Relaxed surfaces of Si2S3Te (P21)

Miller indices refer to the conventional cell with roughly a = 7.2 Å, b = 7.5 Å, c = 6.3 Å, beta = 113.0°. A slab's termination, or an adsorbate's site, needn't be the most stable one. Unless it was free, the lattice is the bulk crystal's, which may come from another functional.

A (100) slab (12 S, 8 Si and 4 Te atoms), relaxed in r2SCAN+rVV10:
24
Lattice="6.352 0 0 0 7.6878 0 0 0 24.4707" pbc="T T F"
Te 3.058 2.967 7.108
S 6.267 1.089 7.336
S 6.175 4.729 7.645
S 2.735 6.809 7.656
Si 5.321 2.826 8.146
Si 1.904 1.03 8.16
Si 6.291 4.868 9.778
Si 2.868 6.678 9.786
S 2.036 0.902 10.295
S 5.439 2.965 10.278
S 1.928 4.943 10.612
Te 5.14 6.815 10.808
Te 0.806 2.971 13.663
S 4.019 1.099 13.858
S 3.911 4.745 14.176
S 0.508 6.808 14.193
Si 6.008 1.024 14.693
Si 3.079 2.834 14.685
Si 4.042 4.874 16.311
Si 0.625 6.67 16.325
S 6.123 0.886 16.826
S 3.212 2.965 16.815
S 6.031 4.933 17.134
Te 2.889 6.811 17.363
